Relaxed surfaces of Dy2SSe (R-3m)

Miller indices refer to the conventional cell with roughly a = 4.0 Å, c = 19.6 Å. A slab's termination, or an adsorbate's site, needn't be the most stable one. Unless it was free, the lattice is the bulk crystal's, which may come from another functional.

A (10-14) slab (12 Dy, 6 S and 6 Se atoms), relaxed in r2SCAN:
24
Lattice="3.9613 0 0 0 7.9913 0 0 0 29.6113" pbc="T T F"
Se 1.981 2.017 7.581
S 1.981 5.997 7.601
Dy 0 4.127 7.949
Dy 0 7.885 8.003
Dy 1.981 6.122 10.434
S 0 0.003 10.626
Dy 1.981 1.87 10.601
Se 0 3.995 10.675
Dy 0 0.104 13.301
S 1.981 1.955 13.361
Se 1.981 5.963 13.394
Dy 0 3.81 13.526
Dy 1.981 2.081 16.085
Se 0 7.919 16.217
S 0 3.936 16.25
Dy 1.981 5.787 16.31
Se 1.981 1.896 18.937
Dy 0 4.021 19.01
S 1.981 5.888 18.985
Dy 0 7.76 19.177
Dy 1.981 5.997 21.608
Dy 1.981 1.764 21.662
Se 0 3.874 22.03
S 0 7.885 22.01

A (10-17) slab (28 Dy, 14 S and 14 Se atoms), relaxed in r2SCAN:
56
Lattice="3.9613 0 0 0 20.6894 0 0 0 30.5513" pbc="T T F"
Se 0 5.975 7.638
Dy 1.981 4.209 8.417
S 1.981 12.607 8.633
Dy 0 14.499 8.552
S 0 2.228 8.667
Dy 1.981 0.534 9.494
Dy 0 10.934 9.456
Se 1.981 8.886 9.746
Se 0 19.172 9.674
Dy 0 6.843 10.326
Dy 1.981 17.206 10.441
S 1.981 5.021 10.916
S 0 15.407 11.012
Dy 0 3.164 11.347
Dy 1.981 13.553 11.318
Se 1.981 1.206 12.142
Se 0 11.568 12.126
Dy 1.981 9.504 12.645
Dy 0 19.829 12.603
S 0 7.678 13.016
S 1.981 18.019 13.035
Dy 1.981 5.858 13.478
Dy 0 16.227 13.54
Se 0 3.849 14.183
Se 1.981 14.195 14.218
Dy 1.981 1.831 14.919
Dy 0 12.167 14.927
S 0 0 15.276
S 1.981 10.345 15.276
Dy 0 8.522 15.625
Dy 1.981 18.858 15.632
Se 1.981 6.494 16.333
Se 0 16.841 16.369
Dy 0 4.462 17.011
Dy 1.981 14.832 17.074
S 1.981 2.67 17.516
S 0 13.011 17.535
Dy 0 0.86 17.948
Dy 1.981 11.185 17.906
Se 0 9.121 18.426
Se 1.981 19.483 18.409
Dy 1.981 7.136 19.233
Dy 0 17.525 19.204
S 0 5.282 19.539
S 1.981 15.668 19.635
Dy 1.981 3.484 20.11
Dy 0 13.847 20.225
Se 1.981 11.804 20.805
Se 0 1.518 20.877
Dy 0 9.756 21.095
Dy 1.981 20.155 21.057
S 1.981 8.082 21.918
S 0 18.462 21.884
Dy 0 6.191 21.999
Dy 1.981 16.481 22.134
Se 0 14.714 22.913

A (10-14) slab (6 Dy, 3 S and 3 Se atoms), relaxed in RPBE:
12
Lattice="4.0125 0 0 0 8.0961 0 0 0 21.2579" pbc="T T F"
Se 2.006 2.051 7.509
S 2.006 6.114 7.645
Dy 0 4.178 7.946
Dy 0 8.044 8.032
S 0 0 10.629
Dy 2.006 1.924 10.648
Se 0 4.048 10.629
Dy 2.006 6.172 10.61
Dy 0 0.052 13.225
Dy 0 3.918 13.312
S 2.006 1.983 13.613
Se 2.006 6.045 13.749

A (10-14) slab with N added as an adsorbate (12 Dy, 1 N, 6 S and 6 Se atoms), relaxed in RPBE with the first 14 atoms held:
25
Lattice="8.0251 0 0 0 8.0961 0 0 0 21.2579" pbc="T T F"
Se 2.006 2.051 6.259
Se 6.019 2.051 6.259
S 2.006 6.114 6.395
S 6.019 6.114 6.395
Dy 0 4.178 6.696
Dy 4.013 4.178 6.696
Dy 0 8.044 6.782
Dy 4.013 8.044 6.782
S 0 0 9.379
S 4.013 0 9.379
Se 0 4.048 9.379
Se 4.013 4.048 9.379
Dy 2.006 6.172 9.36
Dy 6.019 6.172 9.36
Dy 6.019 1.845 9.239
Dy 2.006 1.878 9.361
Dy 0.092 0.044 11.964
Dy 3.921 0.044 11.964
S 6.019 1.909 11.992
Se 6.019 6.187 12.233
S 2.006 1.999 12.433
Se 2.006 6.019 12.517
Dy 4.385 3.912 13.107
Dy 7.653 3.912 13.107
N 6.019 3.858 14.328

A (10-14) slab with N added as an adsorbate (12 Dy, 1 N, 6 S and 6 Se atoms), relaxed in RPBE with the first 14 atoms held:
25
Lattice="8.0251 0 0 0 8.0961 0 0 0 21.2579" pbc="T T F"
Se 2.006 2.051 6.259
Se 6.019 2.051 6.259
S 2.006 6.114 6.395
S 6.019 6.114 6.395
Dy 0 4.178 6.696
Dy 4.013 4.178 6.696
Dy 0 8.044 6.782
Dy 4.013 8.044 6.782
S 0 0 9.379
S 4.013 0 9.379
Se 0 4.048 9.379
Se 4.013 4.048 9.379
Dy 2.006 6.172 9.36
Dy 6.019 6.172 9.36
Dy 2.006 1.888 9.392
Dy 6.019 1.891 9.359
Dy 4.089 0.011 11.952
Dy 7.948 0.011 11.952
Dy 0.181 3.888 12.198
Dy 3.832 3.888 12.198
S 2.006 1.719 12.27
S 6.019 2.022 12.328
Se 2.006 6.186 12.376
Se 6.019 5.958 12.466
N 2.006 3.201 13.248

A (10-14) slab (12 Dy, 6 S and 6 Se atoms), relaxed in RPBE with the first 14 atoms held:
24
Lattice="8.0251 0 0 0 8.0961 0 0 0 21.2579" pbc="T T F"
Se 2.006 2.051 6.259
Se 6.019 2.051 6.259
S 2.006 6.114 6.395
S 6.019 6.114 6.395
Dy 0 4.178 6.696
Dy 4.013 4.178 6.696
Dy 0 8.044 6.782
Dy 4.013 8.044 6.782
S 0 0 9.379
S 4.013 0 9.379
Se 0 4.048 9.379
Se 4.013 4.048 9.379
Dy 2.006 6.172 9.36
Dy 6.019 6.172 9.36
Dy 2.006 1.913 9.393
Dy 6.019 1.912 9.393
Dy 0 0.051 11.973
Dy 4.012 0.051 11.973
Dy 0 3.912 12.062
Dy 4.013 3.912 12.062
S 2.006 1.982 12.356
S 6.019 1.982 12.356
Se 2.006 6.039 12.488
Se 6.019 6.039 12.488
